Relaxed crystal structures

ScOs2B2 (Fddd), no spin, relaxed in r2SCAN:
{"group": "Fddd", "origin": 2, "cell": {"a": 6.898, "b": 8.532, "c": 9.331}, "sites": [["Sc", "8a", 0.125, 0.125, 0.125], ["Os", "16g", 0.125, 0.125, 0.4812], ["B", "16f", 0.125, 0.4263, 0.125]]}

HfOs2B2 (Fddd), relaxed in r2SCAN:
{"group": "Fddd", "origin": 2, "cell": {"a": 7.011, "b": 8.527, "c": 9.084}, "sites": [["Hf", "8a", 0.125, 0.125, 0.125], ["Os", "16g", 0.125, 0.125, 0.4778], ["B", "16f", 0.125, 0.4253, 0.125]]}
